Relaxed crystal structures

Ba9La2S12 (C2/m), relaxed in r2SCAN+rVV10:
{"group": "C2/m", "cell": {"a": 7.716, "b": 13.362, "c": 14.67, "beta": 100.1}, "sites": [["Ba", "2a", 0, 0, 0], ["Ba", "4g", 0, 0.3305, 0], ["Ba", "4i", 0.2591, 0, 0.741], ["Ba", "8j", 0.2406, 0.3395, 0.7407], ["La", "4h", 0, 0.1667, 0.5], ["S", "4i", 0.0972, 0, 0.3874], ["S", "4i", 0.3757, 0, 0.1253], ["S", "8j", 0.123, 0.1664, 0.8685], ["S", "8j", 0.1451, 0.3173, 0.3874]]}

Ba4La3H17 (R-3), relaxed in r2SCAN+rVV10:
{"group": "R-3", "cell": {"a": 11.193, "c": 20.631}, "sites": [["La", "18f", 0.2483, 0.0527, 0.0857], ["Ba", "6c", 0, 0, 0.2379], ["Ba", "18f", 0.365, 0.4709, 0.0822], ["H", "18f", 0.1397, 0.1785, 0.1258], ["H", "18f", 0.2211, 0.8956, -0.0008], ["H", "18f", 0.2548, 0.064, 0.2015], ["H", "18f", 0.2966, 0.8863, 0.1232], ["H", "18f", 0.4656, 0.0943, 0.05], ["H", "6c", 0, 0, 0.363], ["H", "3a", 0, 0, 0], ["H", "3b", 0, 0, 0.5]]}

BaLaH3O (P4/nmm), relaxed in r2SCAN+rVV10:
{"group": "P4/nmm", "origin": 2, "cell": {"a": 4.19, "c": 12.236}, "sites": [["La", "2c", 0.25, 0.25, 0.0976], ["Ba", "2c", 0.25, 0.25, 0.6347], ["O", "2a", 0.75, 0.25, 0], ["H", "2b", 0.75, 0.25, 0.5], ["H", "4f", 0.75, 0.25, 0.2313]]}

BaLaH2OF (P4/nmm), relaxed in r2SCAN+rVV10:
{"group": "P4/nmm", "origin": 2, "cell": {"a": 4.194, "c": 12.132}, "sites": [["La", "2c", 0.25, 0.25, 0.0983], ["Ba", "2c", 0.25, 0.25, 0.6316], ["O", "2a", 0.75, 0.25, 0], ["F", "2b", 0.75, 0.25, 0.5], ["H", "4f", 0.75, 0.25, 0.2331]]}

Ba8La6H32Se (R-3), relaxed in r2SCAN+rVV10:
{"group": "R-3", "cell": {"a": 11.18, "c": 20.703}, "sites": [["La", "18f", 0.2482, 0.0494, 0.087], ["Ba", "6c", 0, 0, 0.2408], ["Ba", "18f", 0.3637, 0.4581, 0.0787], ["H", "18f", 0.1474, 0.1858, 0.13], ["H", "18f", 0.2267, 0.8904, -0.0022], ["H", "18f", 0.253, 0.0656, 0.2021], ["H", "18f", 0.2993, 0.8765, 0.1248], ["H", "18f", 0.4662, 0.0933, 0.0502], ["H", "6c", 0, 0, 0.3717], ["Se", "3a", 0, 0, 0]]}

BaLaH2OCl (P4/nmm), relaxed in r2SCAN+rVV10:
{"group": "P4/nmm", "origin": 2, "cell": {"a": 4.184, "c": 13.179}, "sites": [["La", "2c", 0.25, 0.25, 0.0909], ["Ba", "2c", 0.25, 0.25, 0.6654], ["O", "2a", 0.75, 0.25, 0], ["Cl", "2c", 0.25, 0.25, 0.4172], ["H", "4f", 0.75, 0.25, 0.2134]]}

BaLaH2OI (P4/nmm), relaxed in r2SCAN+rVV10:
{"group": "P4/nmm", "origin": 2, "cell": {"a": 4.24, "c": 15.095}, "sites": [["La", "2c", 0.25, 0.25, 0.078], ["Ba", "2c", 0.25, 0.25, 0.7106], ["O", "2a", 0.75, 0.25, 0], ["I", "2c", 0.25, 0.25, 0.4027], ["H", "4f", 0.75, 0.25, 0.1849]]}

BaLaHOF2 (P4mm), relaxed in r2SCAN+rVV10:
{"group": "P4mm", "cell": {"a": 4.174, "c": 12.147}, "sites": [["O", "2c", 0.5, 0, 0], ["La", "1a", 0, 0, 0.0987], ["H", "2c", 0.5, 0, 0.2338], ["Ba", "1b", 0.5, 0.5, 0.3689], ["F", "2c", 0.5, 0, 0.5013], ["Ba", "1a", 0, 0, 0.6333], ["F", "2c", 0.5, 0, 0.7655], ["La", "1b", 0.5, 0.5, 0.8995]]}

BaLaHOF2 (P4/nmm), relaxed in r2SCAN+rVV10:
{"group": "P4/nmm", "origin": 2, "cell": {"a": 4.158, "c": 12.245}, "sites": [["La", "2c", 0.25, 0.25, 0.1], ["Ba", "2c", 0.25, 0.25, 0.6354], ["O", "2a", 0.75, 0.25, 0], ["H", "2b", 0.75, 0.25, 0.5], ["F", "4f", 0.75, 0.25, 0.2334]]}

BaLaHOF2 (P4/nmm), relaxed in r2SCAN+rVV10:
{"group": "P4/nmm", "origin": 2, "cell": {"a": 4.175, "c": 24.287}, "sites": [["F", "2a", 0.75, 0.25, 0], ["Ba", "2c", 0.25, 0.25, 0.066], ["H", "4f", 0.75, 0.25, 0.1338], ["La", "2c", 0.25, 0.25, 0.7989], ["O", "4f", 0.75, 0.25, 0.2505], ["La", "2c", 0.25, 0.25, 0.3007], ["F", "4f", 0.75, 0.25, 0.3678], ["Ba", "2c", 0.25, 0.25, 0.5662], ["F", "2b", 0.75, 0.25, 0.5]]}

BaLaH3O (P21/m), relaxed in r2SCAN+rVV10:
{"group": "P2_1/m", "cell": {"a": 6.507, "b": 3.952, "c": 7.566, "beta": 88.61}, "sites": [["Ba", "2e", 0.2404, 0.25, 0.1183], ["La", "2e", 0.7179, 0.25, 0.4079], ["O", "2e", 0.3563, 0.25, 0.4397], ["H", "2e", 0.8377, 0.25, 0.0982], ["H", "2e", 0.9783, 0.25, 0.6686], ["H", "2e", 0.4641, 0.25, 0.8137]]}

BaLaHOF2 (R-3m), relaxed in r2SCAN+rVV10:
{"group": "R-3m", "cell": {"a": 4.17, "c": 41.623}, "sites": [["La", "6c", 0, 0, 0.3685], ["Ba", "6c", 0, 0, 0.122], ["O", "6c", 0, 0, 0.3118], ["F", "6c", 0, 0, 0.4308], ["H", "6c", 0, 0, 0.058], ["F", "6c", 0, 0, 0.1875]]}

BaLaHOF2 (P21/m), relaxed in r2SCAN+rVV10:
{"group": "P2_1/m", "cell": {"a": 6.52, "b": 3.93, "c": 7.619, "beta": 88.34}, "sites": [["Ba", "2e", 0.2466, 0.25, 0.1195], ["La", "2e", 0.7186, 0.25, 0.4063], ["O", "2e", 0.3576, 0.25, 0.4428], ["F", "2e", 0.8448, 0.25, 0.0957], ["H", "2e", 0.9722, 0.25, 0.6591], ["F", "2e", 0.4716, 0.25, 0.8218]]}
